Relaxed structures: P63/mmc Hf(0001) on P63/mmc MnAs(10-11)

8 cells of Hf(0001) on 3 of MnAs(10-11), with [14-50] along [1-10-1]; the film is strained by +2.8% and +1.7% in the plane and −0.8% along its normal. The learned potential PET-MAD placed the film on the substrate, for up to three pairs of terminations. DFT then relaxed up to 6 Å on each side of the interface, with the rest of the substrate held and the rest of the film rigid, and the same atoms of each slab alone.

The interface (As30Hf40Mn30), relaxed in r2SCAN+rVV10:
100
Lattice="-5.604 -6.5419 0 5.604 -6.5419 0 0 0 38.4" pbc="T T F"
As 0 -12.241 7.143
As -1.868 -5.699 7.143
As 1.868 -5.699 7.143
Mn -1.868 -10.472 7.378
Mn 1.868 -10.472 7.378
Mn 0 -3.93 7.378
As -3.736 -8.703 7.612
As 0 -8.703 7.612
As 3.736 -8.703 7.612
Mn -3.736 -6.401 8.784
Mn 0 -6.401 8.784
Mn 3.736 -6.401 8.784
As -1.868 -10.64 9.955
As 1.868 -10.64 9.955
As 0 -4.098 9.955
Mn 0 -8.872 10.19
Mn -1.868 -2.33 10.19
Mn 1.868 -2.33 10.19
As -1.868 -7.103 10.424
As 1.868 -7.103 10.424
As 0 -0.561 10.424
Mn 0 -11.342 11.596
Mn -1.868 -4.801 11.596
Mn 1.868 -4.801 11.596
As 0 -9.04 12.767
As -1.868 -2.498 12.767
As 1.868 -2.498 12.767
Mn -1.868 -7.271 13.002
Mn 1.868 -7.271 13.002
Mn 0 -0.73 13.002
As -3.736 -5.503 13.236
As 0 -5.503 13.236
As 3.736 -5.503 13.236
Mn -1.868 -9.742 14.408
Mn 1.868 -9.742 14.408
Mn 0 -3.2 14.408
As -1.839 -7.482 15.608
As 1.836 -7.474 15.608
As 0.01 -0.895 15.591
Mn -0.027 -5.678 15.721
Mn -3.693 -5.689 15.835
Mn 3.715 -5.699 15.83
As -1.879 -3.857 16.003
As 1.861 -3.898 16.019
As 0.008 -10.483 16.062
Mn -3.708 -8.174 17.262
Mn 3.706 -8.138 17.284
Mn 0.005 -8.214 17.355
As -0.06 -5.688 18.204
As -3.534 -5.946 18.523
As 3.577 -5.9 18.506
Mn -1.867 -4.07 18.495
Mn 1.833 -4.075 18.529
Mn 0.002 -10.803 18.569
As -0.014 -2.379 18.996
As -1.83 -9.12 19.113
As 1.826 -9.163 19.172
Mn 0.02 -0.1 19.525
Mn 1.48 -6.771 19.58
Mn -1.386 -6.765 19.968
Hf -0.105 -4.221 20.942
Hf -3.523 -8.398 21.062
Hf 3.519 -8.173 21.081
Hf -3.098 -4.755 21.062
Hf -0.031 -9.444 21.247
Hf 2.988 -4.879 21.173
Hf 0.014 -12.685 21.88
Hf 0.548 -6.72 21.937
Hf -2.013 -6.545 23.605
Hf -1.772 -9.75 23.731
Hf -1.711 -3.34 23.655
Hf 1.051 -11.283 23.934
Hf 3.58 -6.517 23.874
Hf 1.094 -4.711 23.871
Hf 0.951 -1.694 23.872
Hf 1.13 -8.385 23.951
Hf 0.083 -9.785 26.281
Hf -2.719 -8.149 26.281
Hf 2.886 -8.149 26.281
Hf -5.521 -6.514 26.281
Hf 0.084 -6.514 26.281
Hf -2.719 -4.878 26.281
Hf 2.886 -4.878 26.281
Hf 0.084 -3.243 26.281
Hf 0.997 -11.424 28.827
Hf -1.805 -9.789 28.827
Hf 0.997 -8.153 28.827
Hf -1.805 -6.518 28.827
Hf 3.799 -6.518 28.827
Hf 0.997 -4.882 28.827
Hf -1.805 -3.247 28.827
Hf 0.997 -1.611 28.827
Hf 0.071 -9.789 31.216
Hf -2.731 -8.153 31.216
Hf 2.873 -8.153 31.216
Hf -5.533 -6.518 31.216
Hf 0.071 -6.518 31.216
Hf -2.731 -4.882 31.216
Hf 2.873 -4.882 31.216
Hf 0.071 -3.247 31.216

The strained slab of P63/mmc Hf(0001) alone (Hf40), relaxed in r2SCAN+rVV10:
40
Lattice="-5.604 -6.5419 0 5.604 -6.5419 0 0 0 23.04" pbc="T T F"
Hf 0.026 -9.803 6.65
Hf 2.826 -8.166 6.65
Hf 2.826 -4.895 6.649
Hf -2.777 -8.165 6.651
Hf -5.579 -6.53 6.652
Hf 0.025 -6.529 6.651
Hf -2.778 -4.893 6.651
Hf 0.025 -3.257 6.651
Hf 0.939 -11.436 9.004
Hf -1.862 -9.803 9.003
Hf 0.939 -8.166 9.003
Hf -1.863 -6.53 9.003
Hf 3.74 -6.53 9.003
Hf 0.94 -4.894 9.003
Hf -1.862 -3.258 9.003
Hf 0.94 -1.624 9.004
Hf 0.048 -9.8 11.52
Hf -2.754 -8.165 11.52
Hf 2.85 -8.165 11.52
Hf -5.556 -6.529 11.52
Hf 0.048 -6.529 11.52
Hf -2.754 -4.894 11.52
Hf 2.85 -4.894 11.52
Hf 0.048 -3.258 11.52
Hf 0.961 -11.439 14.066
Hf -1.841 -9.804 14.066
Hf 0.961 -8.168 14.066
Hf -1.841 -6.533 14.066
Hf 3.763 -6.533 14.066
Hf 0.961 -4.897 14.066
Hf -1.841 -3.262 14.066
Hf 0.961 -1.626 14.066
Hf 0.035 -9.804 16.456
Hf -2.767 -8.168 16.456
Hf 2.837 -8.168 16.456
Hf -5.569 -6.533 16.456
Hf 0.035 -6.533 16.456
Hf -2.767 -4.897 16.456
Hf 2.837 -4.897 16.456
Hf 0.035 -3.262 16.456
